Relaxed point defects in BaSnO3 (Pm-3m)

Each is one defect in a periodic cell, named by the atoms that it adds and removes. Nearby atoms may have rearranged, and its site needn't be the most stable one. Unless it was free, the lattice is the bulk crystal's, which may come from another functional.

Sn in place of one O atom (Ba12O35Sn13, charge +6), loosely relaxed in r2SCAN:
60
Lattice="4.1311 8.2621 4.1311 4.1311 4.1311 -8.2621 -4.1311 8.2621 -4.1311" pbc="T T T"
O 0.062 12.75 -10.373
Ba 2.189 9.599 -10.179
Ba 2.023 15.079 -10.195
O 2.055 12.377 -8.662
O 0.084 10.355 -8.422
O 2.197 16.793 -8.255
O 2.075 8.072 -8.225
O 4.113 10.287 -8.234
Sn -0.031 12.432 -8.233
Ba 2.059 6.185 -6.257
Ba 2.118 10.322 -6.279
Ba -2.062 10.373 -6.323
Ba 6.114 10.423 -6.264
O 4.021 12.458 -6.254
O 4.147 16.438 -6.25
O 4.097 8.288 -6.185
O 0.016 8.372 -6.227
O 0.059 12.272 -6.19
Ba 2.079 14.53 -6.21
Sn 0.179 8.079 -4.275
Sn 8.055 12.572 -4.31
O 0.046 14.569 -4.28
O 2.097 4.188 -4.216
O -0.072 6.135 -4.238
O 4.133 10.365 -4.241
O 6.133 12.333 -4.163
Sn 4.049 12.384 -4.156
Sn 0.019 12.621 -4.168
O 2.081 16.566 -4.155
Sn 4.14 8.35 -4.102
O 2.073 8.437 -4.081
O 1.962 12.206 -4.119
O 4.06 14.429 -4.123
Sn 4.101 16.504 -4.14
O 4.208 6.266 -4.047
O -1.408 9.271 -3.963
O -3.09 6.947 -3.822
Sn -2.149 8.172 -2.457
O 0.135 4.087 -2.094
Ba 2.105 6.193 -2.086
O -0.14 7.95 -2.138
O 4.171 8.391 -2.099
Ba 6.207 10.345 -2.055
O 4.114 12.341 -2.107
O 0.014 12.573 -2.064
Ba 2.096 14.447 -2.138
Ba 2.149 10.347 -2.047
O -0.067 10.255 -0.189
O 0.095 2.103 -0.095
O 2.056 8.26 -0.077
Sn 4.151 8.316 -0.061
Sn 4.178 12.352 -0.069
Sn 0.056 4.109 0.001
O 2.15 4.16 -0.005
Sn 0.036 8.216 -0.018
O 4.129 10.335 0.012
Sn 0.063 12.256 -0.018
O 2.066 12.322 -0.014
O 4.13 8.172 2.007
Ba 2.004 10.246 1.984

Sn in place of one O atom (Ba12O35Sn13, charge +5, atomic moments summing to 0.8 μB), loosely relaxed in r2SCAN:
60
Lattice="4.1311 8.2621 4.1311 4.1311 4.1311 -8.2621 -4.1311 8.2621 -4.1311" pbc="T T T"
O 0.028 12.741 -10.376
Ba 2.204 9.592 -10.188
Ba 2.06 15.087 -10.215
O 2.049 12.39 -8.664
O 0.074 10.349 -8.426
Sn -0.039 12.44 -8.255
O 2.08 8.107 -8.206
O 4.077 10.314 -8.247
O 2.164 16.774 -8.234
Ba 2.121 10.348 -6.267
Ba -2.068 10.383 -6.329
O 4.06 12.448 -6.268
Ba 2.068 6.204 -6.248
O 4.107 8.306 -6.18
O 0.014 8.39 -6.225
O 0.087 12.326 -6.25
Ba 2.065 14.493 -6.186
O 4.153 16.441 -6.235
Sn 0.161 8.114 -4.268
Sn 8.072 12.554 -4.315
O 2.087 4.18 -4.218
O -0.065 6.157 -4.227
O 4.119 10.362 -4.214
O 6.157 12.285 -4.166
Sn 4.097 12.396 -4.16
Sn 0.032 12.493 -4.163
O 0.015 14.496 -4.235
O 2.081 16.533 -4.154
O 4.207 6.271 -4.082
Sn 4.143 8.344 -4.099
O 2.067 8.434 -4.088
O 2.071 12.362 -4.142
O 4.138 14.452 -4.128
Sn 4.108 16.51 -4.134
O -1.53 9.209 -4.018
Sn -2.175 8.156 -2.448
O -0.143 8.006 -2.151
O 0.126 4.066 -2.105
Ba 2.115 6.175 -2.077
O 4.155 8.349 -2.088
Ba 6.194 10.325 -2.054
Ba 2.166 10.374 -2.061
O 4.141 12.35 -2.099
Ba 2.091 14.432 -2.148
O 0.017 12.638 -1.98
O -0.056 10.275 -0.174
O 0.038 2.095 -0.098
O 2.059 8.265 -0.093
Sn 4.148 8.269 -0.061
Sn 4.177 12.358 -0.067
Sn 0.039 4.115 0.007
O 2.072 4.213 0
Sn 0.036 8.237 -0.032
O 4.152 10.315 -0.004
Sn 0.06 12.281 0.01
O 2.088 12.292 0.003
O 1.016 15.153 0.324
Ba 1.997 6.274 1.974
O 4.132 8.167 2.003
Ba 2.022 10.241 1.978
